Relaxed surfaces of Ba2VO4 (P21/c)

Miller indices refer to the conventional cell with roughly a = 6.2 Å, b = 7.7 Å, c = 11.7 Å, beta = 118.0°. A slab's termination, or an adsorbate's site, needn't be the most stable one. Unless it was free, the lattice is the bulk crystal's, which may come from another functional.

A (011) slab (16 Ba, 32 O and 8 V atoms, net moment 8 μB), relaxed in r2SCAN+U with the first 28 atoms held:
56
Lattice="6.1291 0 0 -0.6875 12.8491 0 0 0 27.595" pbc="T T F"
O 4.052 12.612 11.177
O 1.332 6.258 11.273
O 2.976 9.487 11.277
V 4.489 8.585 11.566
O -0.135 9.5 11.868
Ba 1.486 11.682 11.905
Ba 4.894 5.297 11.958
O 5.319 2.582 12.275
Ba 1.883 2.678 12.371
V 5.049 0.814 12.571
O 4.218 7.799 13.177
Ba 1.525 7.864 13.296
O 0.433 0.281 13.354
O 3.543 0.844 13.534
O 3.274 4.714 14.061
O 0.255 5.276 14.241
Ba 4.604 10.542 14.299
O 1.911 10.608 14.418
V 1.768 4.743 15.024
Ba 4.933 2.88 15.224
O 1.497 2.976 15.32
Ba 1.923 0.261 15.637
Ba 4.643 6.725 15.69
O 0.135 8.907 15.727
V 1.64 9.822 16.029
O 3.153 8.92 16.318
O 4.797 12.148 16.322
O 2.077 5.795 16.418
O 3.375 0.323 8.09
O 0.197 0.535 8.277
Ba 4.438 5.942 8.257
O 1.901 6.384 8.371
V 1.813 0.17 8.869
Ba 4.294 11.369 8.997
O 0.951 11.197 9.267
Ba 4.68 2.101 9.505
O -0.027 4.489 9.575
Ba 1.224 8.633 9.617
V 1.565 5.277 9.767
O 3.158 4.45 9.958
O 4.809 7.717 9.992
O 2.063 1.147 10.415
O 4.91 4.515 17.302
O 3.679 1.245 17.561
V 5.237 0.352 17.791
Ba 4.872 9.868 17.937
O 0.709 1.143 17.98
O 1.33 10.387 17.992
Ba 2.047 3.457 18.12
O 5.157 7.13 18.308
Ba 1.821 7.301 18.369
V 5.025 5.443 18.76
O 4.209 12.126 19.195
Ba 1.656 12.373 19.308
O 0.383 5.071 19.496
O 3.54 5.243 19.564

A (011) slab (16 Ba, 32 O and 8 V atoms, net moment 8 μB), relaxed in r2SCAN+U with the first 28 atoms held:
56
Lattice="6.1291 0 0 -0.6875 12.8491 0 0 0 27.595" pbc="T T F"
O 4.052 12.612 9.898
O 1.332 6.258 9.994
O 2.976 9.487 9.998
V 4.489 8.585 10.287
O -0.135 9.5 10.588
Ba 1.486 11.682 10.626
Ba 4.894 5.297 10.678
O 5.319 2.582 10.996
Ba 1.883 2.678 11.092
V 5.049 0.814 11.292
O 4.218 7.799 11.897
Ba 1.525 7.864 12.017
O 0.433 0.281 12.075
O 3.543 0.844 12.255
O 3.274 4.714 12.781
O 0.255 5.276 12.962
Ba 4.604 10.542 13.02
O 1.911 10.608 13.139
V 1.768 4.743 13.745
Ba 4.933 2.88 13.945
O 1.497 2.976 14.041
Ba 1.923 0.261 14.358
Ba 4.643 6.725 14.411
O 0.135 8.907 14.448
V 1.64 9.822 14.75
O 3.153 8.92 15.039
O 4.797 12.148 15.043
O 2.077 5.795 15.139
O 3.38 0.32 6.81
O 0.202 0.538 6.991
Ba 4.438 5.94 6.978
O 1.902 6.385 7.093
V 1.815 0.17 7.589
Ba 4.298 11.372 7.713
O 0.947 11.198 7.988
Ba 4.683 2.099 8.223
O -0.026 4.487 8.294
Ba 1.223 8.633 8.34
V 1.565 5.275 8.489
O 3.156 4.447 8.679
O 4.81 7.706 8.72
O 2.062 1.147 9.134
O 4.873 4.502 16.024
O 3.687 1.225 16.28
V 5.244 0.345 16.52
O 0.719 1.121 16.717
Ba 4.875 9.855 16.662
Ba 2.069 3.449 16.848
O 1.363 10.298 16.755
O 5.144 7.118 17.03
Ba 1.825 7.308 17.095
V 5.022 5.428 17.482
O 4.227 12.109 17.923
Ba 1.668 12.317 18.028
O 0.387 5.054 18.201
O 3.556 5.218 18.309

A (011) slab with CO added as an adsorbate (16 Ba, 1 C, 33 O and 8 V atoms, net moment 8 μB), relaxed in r2SCAN+U with the first 17 atoms held:
58
Lattice="6.1291 0 0 -0.6875 12.8491 0 0 0 27.595" pbc="T T F"
O 3.38 0.32 6.798
O 0.202 0.538 6.979
Ba 4.438 5.94 6.966
O 1.902 6.385 7.081
V 1.815 0.17 7.576
Ba 4.298 11.372 7.701
O 0.947 11.198 7.976
Ba 4.683 2.099 8.211
O -0.026 4.487 8.281
Ba 1.223 8.633 8.328
V 1.565 5.275 8.477
O 3.156 4.447 8.667
O 4.81 7.706 8.707
O 2.062 1.147 9.122
O 4.052 12.612 9.886
O 1.332 6.258 9.981
O 2.976 9.487 9.985
V 4.489 8.601 10.252
O -0.116 9.462 10.621
Ba 4.906 5.262 10.653
Ba 1.482 11.71 10.659
O 5.301 2.6 10.927
Ba 1.881 2.681 11.022
V 5.045 0.833 11.272
O 4.217 7.675 11.779
O 0.413 0.352 12.13
Ba 1.521 7.832 12.07
O 3.561 0.918 12.278
O 3.275 4.593 12.776
O 0.311 5.182 12.922
Ba 4.592 10.447 13.106
O 1.945 10.744 13.329
V 1.79 4.63 13.775
Ba 4.947 2.818 13.905
O 1.553 2.893 14.213
Ba 1.961 0.245 14.295
Ba 4.643 6.635 14.324
O 0.097 8.725 14.406
O 3.204 8.676 14.947
V 1.622 9.694 14.898
O 5.103 11.855 15.213
O 2.011 5.591 15.266
O 4.817 4.353 16.016
O 3.806 0.991 16.221
V 5.356 0.158 16.566
Ba 4.859 9.631 16.719
O 0.783 0.989 16.828
Ba 2.129 3.284 16.903
O 1.431 9.966 16.866
O 5.134 6.964 17.016
Ba 1.851 7.094 17.192
V 5.027 5.278 17.461
O 4.258 11.916 17.957
Ba 1.729 12.145 18.011
O 0.397 4.904 18.173
O 3.597 5.066 18.353
C 4.193 1.998 19.434
O 5.181 2.202 19.932

A (011) slab with H2O added as an adsorbate (16 Ba, 2 H, 33 O and 8 V atoms, net moment 8 μB), relaxed in r2SCAN+U with the first 17 atoms held:
59
Lattice="6.1291 0 0 -0.6875 12.8491 0 0 0 27.595" pbc="T T F"
O 3.38 0.32 6.798
O 0.202 0.538 6.979
Ba 4.438 5.94 6.966
O 1.902 6.385 7.081
V 1.815 0.17 7.576
Ba 4.298 11.372 7.701
O 0.947 11.198 7.976
Ba 4.683 2.099 8.211
O -0.026 4.487 8.281
Ba 1.223 8.633 8.328
V 1.565 5.275 8.477
O 3.156 4.447 8.667
O 4.81 7.706 8.707
O 2.062 1.147 9.122
O 4.052 12.612 9.886
O 1.332 6.258 9.981
O 2.976 9.487 9.985
V 4.487 8.601 10.255
O -0.117 9.461 10.619
Ba 4.905 5.275 10.651
Ba 1.479 11.707 10.654
O 5.3 2.603 10.933
Ba 1.881 2.675 11.019
V 5.044 0.832 11.271
O 4.215 7.695 11.798
O 0.412 0.338 12.117
Ba 1.517 7.854 12.086
O 3.562 0.917 12.278
O 3.302 4.627 12.776
O 0.297 5.235 12.922
Ba 4.58 10.417 13.128
O 1.916 10.714 13.299
V 1.785 4.66 13.718
Ba 4.938 2.819 13.899
O 1.513 2.909 14.092
Ba 1.949 0.24 14.27
Ba 4.629 6.638 14.373
O 0.13 8.681 14.544
V 1.618 9.752 14.934
O 3.206 8.725 14.992
O 2.085 5.619 15.207
O 5.075 11.837 15.185
O 4.927 4.378 16.026
O 3.799 1.03 16.162
V 5.345 0.179 16.509
O 0.77 1.027 16.701
Ba 2.061 3.306 16.793
Ba 4.872 9.672 16.785
O 1.426 10.088 16.877
Ba 1.897 7.224 17.063
O 4.695 6.899 17.193
V 5.036 5.211 17.533
O 4.264 11.97 17.922
O 0.517 5.104 18.088
Ba 1.756 12.346 18.064
O 3.832 4.55 18.536
H 3.34 3.139 19.261
O 2.793 2.317 19.455
H 2.113 2.649 20.051

A (011) slab with H2O added as an adsorbate (16 Ba, 2 H, 33 O and 8 V atoms, net moment 8 μB), relaxed in r2SCAN+U with the first 17 atoms held:
59
Lattice="6.1291 0 0 -0.6875 12.8491 0 0 0 27.595" pbc="T T F"
O 3.38 0.32 6.798
O 0.202 0.538 6.979
Ba 4.438 5.94 6.966
O 1.902 6.385 7.081
V 1.815 0.17 7.576
Ba 4.298 11.372 7.701
O 0.947 11.198 7.976
Ba 4.683 2.099 8.211
O -0.026 4.487 8.281
Ba 1.223 8.633 8.328
V 1.565 5.275 8.477
O 3.156 4.447 8.667
O 4.81 7.706 8.707
O 2.062 1.147 9.122
O 4.052 12.612 9.886
O 1.332 6.258 9.981
O 2.976 9.487 9.985
V 4.489 8.602 10.251
Ba 4.902 5.263 10.648
O -0.116 9.464 10.62
Ba 1.478 11.71 10.664
O 5.293 2.598 10.925
Ba 1.874 2.678 11.025
V 5.037 0.833 11.276
O 4.217 7.671 11.773
O 0.405 0.351 12.138
Ba 1.524 7.829 12.061
O 3.557 0.921 12.285
O 3.271 4.599 12.78
O 0.303 5.172 12.918
Ba 4.597 10.456 13.112
O 1.94 10.761 13.319
V 1.783 4.634 13.774
Ba 4.935 2.827 13.898
O 1.544 2.896 14.216
Ba 1.958 0.245 14.307
Ba 4.644 6.638 14.315
O 0.107 8.721 14.382
O 3.237 8.7 14.915
V 1.637 9.686 14.875
O 5.072 11.876 15.244
O 1.999 5.606 15.26
O 4.803 4.361 16.01
O 3.826 1.063 16.219
V 5.334 0.203 16.576
Ba 4.873 9.623 16.716
O 1.43 9.945 16.83
O 0.777 0.981 16.857
Ba 2.114 3.306 16.895
O 5.137 6.972 16.997
Ba 1.841 7.093 17.209
V 5.011 5.289 17.452
O 4.23 11.928 17.993
Ba 1.663 12.065 18.066
O 0.38 4.915 18.171
O 3.569 5.101 18.328
H 5.072 11.628 19.112
O -0.307 11.298 19.786
H 5.445 11.301 20.667

A (011) slab with H2O added as an adsorbate (16 Ba, 2 H, 33 O and 8 V atoms, net moment 8 μB), relaxed in r2SCAN+U with the first 17 atoms held:
59
Lattice="6.1291 0 0 -0.6875 12.8491 0 0 0 27.595" pbc="T T F"
O 3.38 0.32 6.798
O 0.202 0.538 6.979
Ba 4.438 5.94 6.966
O 1.902 6.385 7.081
V 1.815 0.17 7.576
Ba 4.298 11.372 7.701
O 0.947 11.198 7.976
Ba 4.683 2.099 8.211
O -0.026 4.487 8.281
Ba 1.223 8.633 8.328
V 1.565 5.275 8.477
O 3.156 4.447 8.667
O 4.81 7.706 8.707
O 2.062 1.147 9.122
O 4.052 12.612 9.886
O 1.332 6.258 9.981
O 2.976 9.487 9.985
V 4.482 8.596 10.259
O -0.118 9.456 10.62
Ba 1.499 11.706 10.647
Ba 4.903 5.257 10.667
O 5.318 2.589 10.956
Ba 1.899 2.647 11.062
V 5.063 0.819 11.284
O 4.195 7.68 11.788
Ba 1.497 7.79 12.022
O 0.427 0.297 12.133
O 3.589 0.883 12.304
O 3.289 4.621 12.762
O 0.301 5.218 12.95
Ba 4.64 10.586 13.056
O 1.993 10.697 13.217
V 1.805 4.649 13.761
Ba 4.977 2.843 13.907
O 1.56 2.886 14.134
Ba 2.019 0.215 14.386
Ba 4.626 6.701 14.383
O -0.004 8.836 14.376
V 1.603 9.699 14.754
O 2.092 5.598 15.239
O 4.95 12.045 15.161
O 3.077 8.673 15.279
O 4.934 4.406 15.992
O 3.813 1.142 16.363
O 1.322 10.68 16.51
V 5.385 0.274 16.597
O 0.859 1.047 16.821
Ba 2.169 3.346 16.83
Ba 4.793 9.732 16.841
O 5.25 6.974 17.061
H 1.777 10.143 17.203
Ba 1.994 7.007 17.399
V 5.118 5.284 17.469
O 4.333 12.105 18.031
O 0.456 4.859 18.218
Ba 1.853 12.507 18.238
O 3.66 5.056 18.322
O 2.517 9.387 18.491
H 2.65 9.484 19.436

A (011) slab (16 Ba, 32 O and 8 V atoms, net moment 8 μB), relaxed in r2SCAN+U with the first 17 atoms held:
56
Lattice="6.1291 0 0 -0.6875 12.8491 0 0 0 27.595" pbc="T T F"
O 3.38 0.32 6.798
O 0.202 0.538 6.979
Ba 4.438 5.94 6.966
O 1.902 6.385 7.081
V 1.815 0.17 7.576
Ba 4.298 11.372 7.701
O 0.947 11.198 7.976
Ba 4.683 2.099 8.211
O -0.026 4.487 8.281
Ba 1.223 8.633 8.328
V 1.565 5.275 8.477
O 3.156 4.447 8.667
O 4.81 7.706 8.707
O 2.062 1.147 9.122
O 4.052 12.612 9.886
O 1.332 6.258 9.981
O 2.976 9.487 9.985
V 4.488 8.6 10.252
Ba 4.904 5.261 10.65
O -0.116 9.463 10.622
Ba 1.478 11.711 10.66
O 5.295 2.595 10.925
Ba 1.876 2.677 11.024
V 5.038 0.831 11.276
O 4.216 7.671 11.775
O 0.407 0.342 12.133
Ba 1.522 7.831 12.067
O 3.562 0.92 12.29
O 3.271 4.588 12.773
O 0.309 5.173 12.915
Ba 4.592 10.464 13.102
O 1.943 10.754 13.329
V 1.788 4.627 13.774
Ba 4.944 2.816 13.907
O 1.553 2.89 14.22
Ba 1.955 0.245 14.312
Ba 4.646 6.634 14.316
O 0.088 8.734 14.388
O 3.194 8.664 14.934
V 1.62 9.691 14.886
O 5.082 11.877 15.217
O 1.994 5.585 15.266
O 4.808 4.352 16.012
O 3.79 0.993 16.283
V 5.349 0.159 16.597
Ba 4.854 9.626 16.702
O 0.783 0.979 16.854
Ba 2.116 3.291 16.901
O 1.425 9.965 16.854
O 5.148 6.964 16.999
Ba 1.842 7.089 17.196
V 5.017 5.281 17.456
O 4.256 11.88 17.96
Ba 1.728 12.111 18.02
O 0.38 4.902 18.18
O 3.572 5.099 18.33
